Relaxed crystal structures

Sc4V2O9 (P-3c1), relaxed in HSE06:
{"group": "P-3c1", "cell": {"a": 5.229, "c": 14.092}, "sites": [["Sc", "4d", "1/3", "2/3", 0.0251], ["Sc", "4d", "1/3", "2/3", 0.3135], ["V", "4c", 0, 0, 0.1489], ["O", "6f", 0.2903, 0, 0.25], ["O", "12g", 0.0344, 0.3567, 0.9157]]}

AlAsO4 (C2221), relaxed in HSE06:
{"group": "C222_1", "cell": {"a": 7.311, "b": 7.316, "c": 7.239}, "sites": [["Al", "4a", 0.3062, 0, 0], ["As", "4b", 0, 0.808, 0.25], ["O", "8c", 0.176, 0.9415, 0.1931], ["O", "8c", 0.5537, 0.1818, 0.434]]}

GaVO4 (P3121), relaxed in HSE06:
{"group": "P3_121", "cell": {"a": 5.405, "c": 11.897}, "sites": [["Ga", "3a", 0.4708, 0, "1/3"], ["V", "3b", 0.4708, 0, "5/6"], ["O", "6c", 0.4185, 0.2747, 0.3993], ["O", "6c", 0.4174, 0.2552, 0.8911]]}

AlVO4 (P3121), relaxed in HSE06:
{"group": "P3_121", "cell": {"a": 5.411, "c": 11.909}, "sites": [["Al", "3a", 0.4914, 0, "1/3"], ["V", "3b", 0.4914, 0, "5/6"], ["O", "6c", 0.4236, 0.2324, 0.4122], ["O", "6c", 0.4236, 0.224, 0.9085]]}

VBO4 (C2221), relaxed in HSE06:
{"group": "C222_1", "cell": {"a": 7.11, "b": 7.101, "c": 7.003}, "sites": [["B", "4a", 0.2832, 0, 0], ["V", "4b", 0, 0.7833, 0.25], ["O", "8c", 0.1672, 0.9215, 0.1507], ["O", "8c", 0.5969, 0.1471, 0.4198]]}

VBO4 (I-4), relaxed in HSE06:
{"group": "I-4", "cell": {"a": 4.927, "c": 7.213}, "sites": [["V", "2a", 0, 0, 0], ["B", "2c", 0, 0.5, 0.25], ["O", "8g", 0.076, 0.2703, 0.134]]}

GaAl2V3O12 (C2), relaxed in HSE06:
{"group": "C2", "cell": {"a": 9.359, "b": 5.396, "c": 11.876, "beta": 89.62}, "sites": [["Ga", "2a", 0, 0.4784, 0], ["Al", "4c", 0.7587, 0.7591, 0.3338], ["V", "2b", 0, 0.4857, 0.5], ["V", "4c", 0.7624, 0.7558, 0.8317], ["O", "4c", 0.8643, 0.2851, 0.0671], ["O", "4c", 0.9099, 0.6674, 0.4089], ["O", "4c", 0.2108, 0.0354, 0.7394], ["O", "4c", 0.883, 0.3054, 0.5714], ["O", "4c", 0.9183, 0.6708, 0.8916], ["O", "4c", 0.2153, 0.0273, 0.2367]]}

BeV2O6 (C2), relaxed in HSE06:
{"group": "C2", "cell": {"a": 8.736, "b": 5.412, "c": 5.751, "beta": 89.3}, "sites": [["Be", "2a", 0, 0.482, 0], ["V", "4c", 0.7606, 0.7477, 0.6756], ["O", "4c", 0.875, 0.3113, 0.1351], ["O", "4c", 0.9142, 0.6513, 0.8091], ["O", "4c", 0.196, 0.0132, 0.4882]]}

BeV2O6 (P43212), relaxed in HSE06:
{"group": "P4_32_12", "cell": {"a": 7.802, "c": 9.28}, "sites": [["Be", "4a", 0.4052, 0.4052, 0], ["V", "8b", 0.3105, 0.1253, 0.2425], ["O", "8b", 0.4357, 0.1391, 0.4009], ["O", "8b", 0.1068, 0.122, 0.2846], ["O", "8b", 0.3513, 0.288, 0.1368]]}

BeV2O6 (P3212), relaxed in HSE06:
{"group": "P3_212", "cell": {"a": 9.115, "c": 5.777}, "sites": [["Be", "3a", 0.4981, 0.5019, "2/3"], ["V", "3a", 0.1737, 0.8263, "2/3"], ["V", "3a", 0.8215, 0.1785, "2/3"], ["O", "6c", 0.2218, 0.0092, 0.8225], ["O", "6c", 0.8795, 0.3496, 0.8225], ["O", "6c", 0.5393, 0.6665, 0.8261]]}

BeV2O6 (P2), relaxed in HSE06:
{"group": "P2", "cell": {"a": 9.248, "b": 5.126, "c": 5.767, "beta": 90.78}, "sites": [["Be", "2e", 0.752, 0.732, 0.6912], ["V", "1a", 0, 0.4622, 0], ["V", "1c", 0.5, 0.9461, 0], ["V", "2e", 0.254, 0.2337, 0.6342], ["O", "2e", 0.8955, 0.264, 0.1816], ["O", "2e", 0.3842, 0.7622, 0.137], ["O", "2e", 0.8925, 0.6459, 0.8421], ["O", "2e", 0.4077, 0.1468, 0.8001], ["O", "2e", 0.2205, 0.0071, 0.4413], ["O", "2e", 0.718, 0.5135, 0.4941]]}

GaAl2V3O12 (I-4), relaxed in HSE06:
{"group": "I-4", "cell": {"a": 5.605, "c": 23.943}, "sites": [["Ga", "2a", 0, 0, 0], ["Al", "4e", 0, 0, 0.3321], ["V", "2d", 0, 0.5, 0.75], ["V", "4f", 0, 0.5, 0.086], ["O", "8g", 0.0318, 0.2583, 0.045], ["O", "8g", 0.0288, 0.2548, 0.3736], ["O", "8g", 0.026, 0.2549, 0.7096]]}

GaAl2V3O12 (P-1), relaxed in HSE06:
{"group": "P-1", "cell": {"a": 6.557, "b": 7.811, "c": 9.123, "alpha": 96.33, "beta": 106.79, "gamma": 101.64}, "sites": [["Al", "2i", 0.7504, 0.6997, 0.409], ["Ga", "2i", 0.4626, 0.8871, 0.2097], ["Al", "2i", 0.9668, 0.3092, 0.009], ["V", "2i", 0.0047, 1.0001, 0.2553], ["V", "2i", 0.1954, 0.5991, 0.3442], ["V", "2i", 0.5179, 0.3058, 0.1269], ["O", "2i", 0.6406, 0.4943, 0.2531], ["O", "2i", 0.253, 0.4371, 0.4346], ["O", "2i", 0.0422, 0.6981, 0.4233], ["O", "2i", 0.1609, 0.1009, 0.4295], ["O", "2i", 0.4553, 0.7391, 0.3641], ["O", "2i", 0.7603, 0.8661, 0.2674], ["O", "2i", 0.5251, 0.1295, 0.2196], ["O", "2i", 0.1454, 0.8683, 0.1705], ["O", "2i", 0.3486, 0.7231, 0.0176], ["O", "2i", 0.2577, 0.3009, 0.0355], ["O", "2i", 0.9527, 0.1511, 0.1482], ["O", "2i", 0.0527, 0.5242, 0.1436]]}
